Relaxed structures from a DFT study of an adlayer of Cp on Al/Co-terminated CoAl(110)

They can include metastable forms and reference structures, such as a clean host or a free molecule. Learned potentials proposed many of the starting structures, and made any amorphous part.

A slab (56 Al, 40 C, 56 Co and 40 H atoms), relaxed in rev-vdW-DF2 with the first 56 atoms held:
192
Lattice="13.9062 0 0 -4.6354 11.472 0 0 0 25" pbc="T T F"
Al 0 0 6
Al 6.953 0 6
Co 4.635 0.819 6
Co 11.589 0.819 6
Al 2.318 1.639 6
Al 9.271 1.639 6
Co 0 2.458 6
Co 6.953 2.458 6
Al 4.635 3.278 6
Al 11.589 3.278 6
Co 2.318 4.097 6
Co 9.271 4.097 6
Al 0 4.917 6
Al 6.953 4.917 6
Co -2.318 5.736 6
Co 4.635 5.736 6
Al 2.318 6.555 6
Al 9.271 6.555 6
Co 0 7.375 6
Co 6.953 7.375 6
Al -2.318 8.194 6
Al 4.635 8.194 6
Co 2.318 9.014 6
Co 9.271 9.014 6
Al 0 9.833 6
Al 6.953 9.833 6
Co -2.318 10.653 6
Co 4.635 10.653 6
Al 3.477 0 8.007
Al 10.43 0 8.007
Co 1.159 0.819 8.007
Co 8.112 0.819 8.007
Al 5.794 1.639 8.007
Al 12.747 1.639 8.007
Co 3.477 2.458 8.007
Co 10.43 2.458 8.007
Al 1.159 3.278 8.007
Al 8.112 3.278 8.007
Co -1.159 4.097 8.007
Co 5.794 4.097 8.007
Al 3.477 4.917 8.007
Al 10.43 4.917 8.007
Co 1.159 5.736 8.007
Co 8.112 5.736 8.007
Al -1.159 6.555 8.007
Al 5.794 6.555 8.007
Co 3.477 7.375 8.007
Co 10.43 7.375 8.007
Al 1.159 8.194 8.007
Al 8.112 8.194 8.007
Co -1.159 9.014 8.007
Co 5.794 9.014 8.007
Al -3.477 9.833 8.007
Al 3.477 9.833 8.007
Co 1.159 10.653 8.007
Co 8.112 10.653 8.007
Al 13.892 0.016 10.016
Co 4.639 0.815 9.974
Co 11.574 0.838 10.005
Al 2.315 1.64 10.01
Al 9.271 1.654 10.003
Co -0.011 2.47 9.986
Co 6.964 2.461 9.998
Co 2.318 4.091 9.996
Co 9.261 4.109 10.009
Al -0.006 4.929 10.023
Al 6.949 4.923 10.048
Co 4.641 5.718 10.028
Co 11.576 5.74 9.996
Al 9.265 6.566 9.992
Co 0.016 7.37 10.012
Co 6.945 7.372 10.006
Al -2.317 8.213 10.007
Al 4.628 8.174 10.046
Co 2.321 8.984 10.019
Co 9.26 9.029 9.996
Al 0.008 9.823 9.998
Al 6.958 9.849 10.006
Co 4.644 10.637 9.993
Co -2.321 10.653 9.989
Al 2.335 11.47 9.99
Al 4.639 3.276 10.05
Al 11.575 3.296 10.05
Al 2.318 6.547 10.085
Co 8.122 0.867 11.947
Co 10.402 7.409 11.946
Co 1.148 10.715 11.92
Al 3.463 0.001 11.996
Al 10.373 0.022 12.047
Co 1.127 0.83 11.997
Al 5.788 1.657 11.991
Al 12.684 1.72 12.033
Co 3.443 2.397 12.032
Co 10.319 2.481 12.034
Al 1.144 3.279 11.976
Co -1.122 4.131 12.046
Al 3.446 4.908 12.041
Co 8.169 5.837 11.988
Al -1.223 6.619 11.959
Al 8.049 8.263 12.017
Co -1.132 9.063 11.976
Co 5.801 9.076 11.969
Al 3.455 9.843 12.024
Al -3.481 9.857 12.021
Co 8.084 10.755 11.996
Al 8.036 3.36 12.094
Co 5.791 4.125 12.066
Al 10.42 4.915 12.068
Co 1.093 5.68 12.091
Al 5.777 6.561 12.109
Co 3.486 7.408 12.11
Al 1.145 8.203 12.115
H 0.78 11.106 13.5
H 7.966 0.911 13.629
H 5.816 9.258 13.629
C 1.887 2.054 13.685
C -0.502 5.526 13.699
H 8.241 6.205 13.665
H -1.079 9.369 13.701
H 7.624 11.171 13.742
C 9.131 0.966 13.776
H 5.425 4.096 13.826
C 9.398 6.264 13.773
H 2.825 7.386 13.787
C 6.94 8.993 13.827
C 9.984 7.614 13.933
C -0.005 9.019 13.941
C 1.055 10.033 13.866
C 1.221 0.79 14.031
H 1.371 2.965 14.037
H -1.143 6.397 13.98
H 9.332 8.487 14.006
C 3.303 1.955 14.074
C 9.686 2.304 14.063
C 7.828 10.128 14.107
H 8.929 3.08 14.249
C 6.39 3.588 14.153
C -1.076 4.245 14.156
H 11.762 4.103 14.255
C 0.858 5.585 14.257
C 3.793 7.053 14.277
H 0.195 0.789 14.404
H 5.748 1.413 14.352
H 3.497 4.806 14.381
H 3.833 2.8 14.518
H 1.353 6.525 14.482
C 9.732 0.067 14.697
C 3.431 0.649 14.723
C -2.404 11.454 14.691
C 6.286 2.264 14.76
C 9.986 5.467 14.811
C 3.864 5.72 14.85
H 4.891 10.479 14.773
C -3.003 7.538 15.038
C 7.067 8.12 14.969
C 7.108 4.372 15.148
H 9.711 4.452 15.054
H 7.27 5.439 15.097
H 6.542 7.179 15.085
C 1.802 9.982 15.06
H -2.59 10.472 15.125
H 4.321 0.281 15.229
C 10.616 2.115 15.161
C -0.189 3.734 15.159
C 0.945 4.521 15.221
C 0.164 8.39 15.23
H 4.173 9.01 15.321
H 2.629 10.644 15.315
C 4.197 7.93 15.356
C 8.416 9.922 15.37
C 10.628 0.783 15.527
H -2.481 8.391 15.465
C 10.885 6.254 15.559
H -0.448 7.596 15.648
H 11.139 2.904 15.695
H -0.381 2.847 15.765
H 1.785 4.379 15.9
C 7.928 8.703 15.896
C 1.25 8.977 15.882
H 9.101 10.598 15.879
C 6.938 2.252 15.976
C 7.434 3.574 16.224
C 4.322 5.794 16.152
H 11.225 0.337 16.32
H 11.476 5.891 16.401
C 4.502 7.177 16.475
H 7.042 1.393 16.637
H 4.504 4.95 16.816
H 8.212 8.269 16.854
H 1.624 8.684 16.861
H 7.959 3.898 17.122
H 4.828 7.57 17.438

A slab (56 Al, 40 C, 56 Co and 40 H atoms), relaxed in rev-vdW-DF2 with the first 56 atoms held:
192
Lattice="13.9062 0 0 -4.6354 11.472 0 0 0 25" pbc="T T F"
Al 0 0 6
Al 6.953 0 6
Co 4.635 0.819 6
Co 11.589 0.819 6
Al 2.318 1.639 6
Al 9.271 1.639 6
Co 0 2.458 6
Co 6.953 2.458 6
Al 4.635 3.278 6
Al 11.589 3.278 6
Co 2.318 4.097 6
Co 9.271 4.097 6
Al 0 4.917 6
Al 6.953 4.917 6
Co -2.318 5.736 6
Co 4.635 5.736 6
Al 2.318 6.555 6
Al 9.271 6.555 6
Co 0 7.375 6
Co 6.953 7.375 6
Al -2.318 8.194 6
Al 4.635 8.194 6
Co 2.318 9.014 6
Co 9.271 9.014 6
Al 0 9.833 6
Al 6.953 9.833 6
Co -2.318 10.653 6
Co 4.635 10.653 6
Al 3.477 0 8.007
Al 10.43 0 8.007
Co 1.159 0.819 8.007
Co 8.112 0.819 8.007
Al 5.794 1.639 8.007
Al 12.747 1.639 8.007
Co 3.477 2.458 8.007
Co 10.43 2.458 8.007
Al 1.159 3.278 8.007
Al 8.112 3.278 8.007
Co -1.159 4.097 8.007
Co 5.794 4.097 8.007
Al 3.477 4.917 8.007
Al 10.43 4.917 8.007
Co 1.159 5.736 8.007
Co 8.112 5.736 8.007
Al -1.159 6.555 8.007
Al 5.794 6.555 8.007
Co 3.477 7.375 8.007
Co 10.43 7.375 8.007
Al 1.159 8.194 8.007
Al 8.112 8.194 8.007
Co -1.159 9.014 8.007
Co 5.794 9.014 8.007
Al -3.477 9.833 8.007
Al 3.477 9.833 8.007
Co 1.159 10.653 8.007
Co 8.112 10.653 8.007
Al 6.977 0.009 9.995
Co 4.639 0.822 10.011
Co 11.586 0.826 9.998
Al 2.322 1.636 10.023
Al 9.281 1.649 9.997
Co -0.003 2.465 9.99
Co 6.955 2.465 9.989
Al 4.623 3.287 10.023
Al 11.599 3.297 10.019
Co 2.308 4.097 9.989
Co 9.27 4.106 9.985
Al -0.007 4.918 10.019
Al 6.941 4.929 10.016
Co 4.629 5.741 10.001
Co 11.577 5.744 9.988
Co 0.006 7.359 10.004
Co 6.949 7.371 10.016
Al -2.336 8.199 10.034
Al 4.625 8.195 10.036
Co 2.323 8.992 10.019
Co 9.26 9.001 10.02
Al 0.019 9.826 10.006
Al 6.96 9.839 10
Co -2.315 10.649 10.021
Co 4.646 10.652 9.992
Al 9.259 11.469 10.016
Al 2.312 6.552 10.072
Al 9.257 6.567 10.065
Co -1.102 9.017 11.949
Co 1.209 10.718 11.93
Al 10.376 0.068 12.04
Co 1.137 0.824 11.979
Co 8.134 0.884 11.974
Al 5.803 1.687 12.009
Al 12.736 1.668 12.015
Co 3.46 2.442 12.026
Co 10.423 2.536 11.965
Al 1.169 3.246 12.016
Al 8.093 3.293 12.001
Co -1.128 4.118 12.049
Co 5.764 4.135 12.006
Al 3.433 4.933 12.021
Al 10.383 4.971 11.995
Co 8.029 5.687 12.047
Al -1.235 6.599 11.967
Al 5.726 6.615 12.043
Co 5.83 9.109 11.965
Al -3.482 9.858 12.035
Al 3.481 9.858 12.027
Co 8.072 10.673 12.001
Co 1.092 5.64 12.057
Co 3.479 7.427 12.107
Co 10.413 7.433 12.131
Al 1.153 8.161 12.084
Al 8.079 8.178 12.097
Al -1.148 11.445 12.059
H 0.797 11.141 13.522
H 8.12 1.164 13.641
H 10.02 2.936 13.579
H 5.811 9.438 13.607
C -0.592 5.448 13.657
H -0.945 9.213 13.67
C 6.984 9.411 13.704
C 1.305 1.643 13.847
C 6.423 5.262 13.753
H 9.634 7.607 13.829
C 1.713 0.264 13.936
C 9.216 0.82 13.887
C 2.548 2.474 13.892
H 2.821 7.703 13.86
C 0.163 8.95 13.865
C 1.084 10.097 13.917
C 3.656 1.563 14.039
C 10.219 1.88 13.991
C 5.867 3.933 14.041
H -1.229 6.315 13.964
C 3.158 0.203 14.14
H 11.678 0.156 14.09
C 7.855 5.218 14.091
H 5.839 6.115 14.146
C 7.61 10.697 14.067
C -1.148 4.186 14.185
C 0.788 5.532 14.178
H 0.396 1.992 14.337
H 11.694 4.049 14.321
H 1.286 6.484 14.339
C 3.748 7.204 14.261
C 10.62 7.332 14.301
H 2.535 3.419 14.428
H 4.844 3.837 14.39
H -3.59 10.986 14.359
H 4.599 1.848 14.504
H 3.059 5.085 14.471
H 8.371 6.083 14.504
C 6.919 3.184 14.705
C 8.068 3.933 14.742
C 7.478 8.457 14.665
H 10.195 5.175 14.824
H 7.118 7.444 14.769
H -1.008 10.944 14.796
C 3.612 5.907 14.901
H -2.633 9.406 14.916
C 9.309 0.089 15.127
C 10.592 6.134 15.132
H 4.751 9.039 15.105
H 6.796 2.199 15.16
C -0.255 3.765 15.229
C 0.87 4.556 15.232
C 4.508 7.992 15.21
C 0.328 8.287 15.151
C -2.737 8.359 15.17
C 1.709 10.103 15.172
C 8.397 10.456 15.24
C 10.834 1.781 15.258
H 8.976 3.632 15.256
H 4.101 10.683 15.386
H -0.227 7.426 15.497
H 2.343 10.898 15.548
C 8.311 9.11 15.587
H 11.591 2.442 15.664
H 8.87 11.234 15.84
C 10.257 0.693 15.946
C 1.256 8.985 15.91
H -0.461 2.986 15.963
H 1.666 4.513 15.973
C 4.275 5.906 16.109
C 4.824 7.217 16.307
C 11.124 6.416 16.372
C -2.442 7.811 16.4
H 8.797 8.632 16.435
H 4.382 5.06 16.788
H 10.54 0.35 16.94
H 1.579 8.715 16.915
H 11.244 5.712 17.194
H 5.382 7.55 17.182
H -2.028 8.348 17.254

A slab (56 Al and 56 Co atoms), relaxed in rev-vdW-DF2 with the first 56 atoms held:
112
Lattice="13.9062 0 0 -4.6354 11.472 0 0 0 25" pbc="T T F"
Al 0 0 6
Al 6.953 0 6
Co 4.635 0.819 6
Co 11.589 0.819 6
Al 2.318 1.639 6
Al 9.271 1.639 6
Co 0 2.458 6
Co 6.953 2.458 6
Al 4.635 3.278 6
Al 11.589 3.278 6
Co 2.318 4.097 6
Co 9.271 4.097 6
Al 0 4.917 6
Al 6.953 4.917 6
Co -2.318 5.736 6
Co 4.635 5.736 6
Al 2.318 6.555 6
Al 9.271 6.555 6
Co 0 7.375 6
Co 6.953 7.375 6
Al -2.318 8.194 6
Al 4.635 8.194 6
Co 2.318 9.014 6
Co 9.271 9.014 6
Al 0 9.833 6
Al 6.953 9.833 6
Co -2.318 10.653 6
Co 4.635 10.653 6
Al 3.477 0 8.007
Al 10.43 0 8.007
Co 1.159 0.819 8.007
Co 8.112 0.819 8.007
Al 5.794 1.639 8.007
Al 12.747 1.639 8.007
Co 3.477 2.458 8.007
Co 10.43 2.458 8.007
Al 1.159 3.278 8.007
Al 8.112 3.278 8.007
Co -1.159 4.097 8.007
Co 5.794 4.097 8.007
Al 3.477 4.917 8.007
Al 10.43 4.917 8.007
Co 1.159 5.736 8.007
Co 8.112 5.736 8.007
Al -1.159 6.555 8.007
Al 5.794 6.555 8.007
Co 3.477 7.375 8.007
Co 10.43 7.375 8.007
Al 1.159 8.194 8.007
Al 8.112 8.194 8.007
Co -1.159 9.014 8.007
Co 5.794 9.014 8.007
Al -3.477 9.833 8.007
Al 3.477 9.833 8.007
Co 1.159 10.653 8.007
Co 8.112 10.653 8.007
Al -0.001 0.001 10.016
Al 6.953 0 10.014
Co 4.635 0.82 9.994
Co 11.588 0.821 9.994
Al 2.317 1.639 10.014
Al 9.271 1.64 10.016
Co -0.001 2.459 9.994
Co 6.953 2.459 9.994
Al 4.635 3.278 10.016
Al 11.588 3.278 10.014
Co 2.317 4.098 9.994
Co 9.271 4.097 9.994
Al 0 4.917 10.016
Al 6.953 4.917 10.014
Co -2.318 5.735 9.994
Co 4.635 5.736 9.994
Al 2.317 6.555 10.014
Al 9.271 6.556 10.016
Co 0 7.375 9.994
Co 6.953 7.375 9.994
Al -2.318 8.194 10.014
Al 4.635 8.195 10.016
Co 2.317 9.014 9.994
Co 9.271 9.014 9.995
Al 0 9.833 10.016
Al 6.953 9.834 10.014
Co -2.318 10.653 9.994
Co 4.635 10.653 9.994
Co 1.161 0.821 11.937
Co 8.11 0.819 11.937
Co 3.474 2.457 11.936
Co 10.432 2.461 11.938
Co -1.162 4.096 11.938
Co 5.796 4.099 11.936
Co 1.16 5.737 11.937
Co 8.108 5.736 11.937
Co 3.474 7.374 11.936
Co 10.431 7.378 11.937
Co -1.162 9.012 11.937
Co 5.796 9.017 11.937
Co 1.161 10.654 11.936
Co 8.11 10.652 11.937
Al 10.429 0.004 12.131
Al 5.793 1.641 12.13
Al 12.748 1.638 12.132
Al 1.156 3.28 12.131
Al 8.114 3.277 12.131
Al 3.477 4.915 12.13
Al 10.428 4.92 12.13
Al -1.159 6.554 12.131
Al 5.792 6.558 12.13
Al 1.157 8.196 12.13
Al 8.112 8.194 12.131
Al -3.478 9.836 12.131
Al 3.478 9.832 12.13
Al -1.158 11.47 12.13
